Relaxed surfaces of Sr2CdBiAs (Cmc21)

Miller indices refer to the conventional cell with roughly a = 4.7 Å, b = 18.4 Å, c = 7.5 Å. A slab's termination, or an adsorbate's site, needn't be the most stable one. Unless it was free, the lattice is the bulk crystal's, which may come from another functional.

A (010) slab (4 As, 4 Bi, 4 Cd and 8 Sr atoms), relaxed in r2SCAN+rVV10:
20
Lattice="4.6382 0 0 0 7.3807 0 0 0 31.3842" pbc="T T F"
Bi 0 1.694 7.777
Sr 0 5.067 7.931
Cd 2.319 2.464 9.325
As 2.319 5.267 10.019
Sr 0 0.071 10.706
Sr 0 3.668 11.525
As 2.319 1.596 12.258
Cd 2.319 6.301 12.883
Bi 0 5.352 14.338
Sr 0 1.51 14.597
Sr 2.319 5.2 16.788
Bi 2.319 1.662 17.046
Cd 0 2.61 18.501
As 0 5.287 19.126
Sr 2.319 7.359 19.859
Sr 2.319 3.761 20.678
As 0 1.577 21.366
Cd 0 6.154 22.059
Sr 2.319 1.377 23.453
Bi 2.319 5.384 23.607

A (001) slab (4 As, 4 Bi, 4 Cd and 8 Sr atoms), relaxed in r2SCAN+rVV10 with the first 8 atoms held:
20
Lattice="4.6382 0 0 -2.3191 9.1012 0 0 0 29.0279" pbc="T T F"
Sr 0 3.441 12.901
As 2.319 1.085 12.973
Bi 2.319 5.882 13.058
Cd 0 7.373 13.947
Sr 0 0.391 15.081
Sr 2.319 5.66 16.591
Bi 0 3.219 16.748
As 0 8.016 16.663
Sr 0 0.291 7.677
As 0 8.044 9.091
Bi 0 3.152 9.255
Sr 2.319 5.601 9.567
Cd 2.319 1.696 10.268
Sr 2.319 8.743 11.404
Cd 2.319 1.732 17.671
Sr 2.319 8.749 18.83
As 2.319 1.048 20.325
Sr 0 3.24 20.323
Bi 2.319 5.751 20.255
Cd 0 7.389 20.768

A (021) slab (6 As, 6 Bi, 6 Cd and 12 Sr atoms), relaxed in r2SCAN+rVV10 with the first 10 atoms held:
30
Lattice="4.6382 0 0 -2.3191 11.7178 0 0 0 31.0098" pbc="T T F"
Bi 0 3.545 13.433
Sr 0 0.298 13.919
Cd 0 9.656 14.373
Bi 2.319 7.937 14.622
Cd 2.319 2.946 15.063
Sr 0 5.943 16.037
As 2.319 0.148 16.078
Sr 0 2.014 17.278
Sr 2.319 9.99 17.506
As 2.319 4.158 17.577
Bi 2.319 10.32 7.646
Sr 2.319 6.986 8.288
Bi 2.319 3.347 8.631
Cd 0 9.912 9.268
Cd 0 4.628 9.559
Sr 0 1.105 10.03
As 0 7.139 10.443
Sr 2.319 9.108 11.49
As 0 11.194 11.876
Sr 2.319 5.435 12.001
Bi 0 8.131 19.069
Sr 0 4.984 19.682
Cd 2.319 2.567 20.003
Bi 0 0.804 20.352
Cd 2.319 7.78 20.788
Sr 0 10.383 21.736
As 2.319 4.708 21.995
Sr 0 2.855 22.866
Sr 0 6.903 23.244
As 2.319 8.889 23.197

A (011) slab (8 As, 8 Bi, 8 Cd and 16 Sr atoms), relaxed in r2SCAN+rVV10 with the first 14 atoms held:
40
Lattice="4.6382 0 0 0 19.6419 0 0 0 29.0177" pbc="T T F"
Sr 0 17.889 11.932
Bi 2.319 12.041 12.12
As 2.319 0.21 12.844
Cd 0 10.993 13.505
As 0 8.02 13.659
Sr 2.319 5.809 14.478
Bi 0 15.895 14.54
Cd 2.319 17.611 14.804
Sr 0 0.359 15.058
Sr 2.319 13.574 15.311
Sr 2.319 9.455 15.352
Bi 0 3.606 15.54
As 0 11.418 16.263
Cd 2.319 2.558 16.925
Bi 0 13.19 7.514
Sr 0 17.005 8.25
Sr 2.319 6.637 8.49
Bi 0 0.668 8.638
Cd 2.319 14.324 8.646
Sr 2.319 10.876 8.671
As 0 8.492 9.238
Cd 2.319 19.475 10.03
As 2.319 16.377 10.281
Bi 2.319 4.733 11.099
Sr 0 14.273 11.286
Cd 0 6.399 11.378
Sr 2.319 8.726 11.641
Sr 0 2.29 11.738
As 2.319 19.183 17.177
Sr 0 16.961 17.703
Bi 2.319 7.461 18.039
Cd 0 9.223 18.146
Sr 2.319 11.647 18.484
Sr 0 4.91 18.668
Bi 2.319 14.903 19
Sr 0 1.142 19.06
As 2.319 3.067 19.573
Cd 0 13.573 19.975
As 0 10.822 20.477
Sr 2.319 8.998 20.982
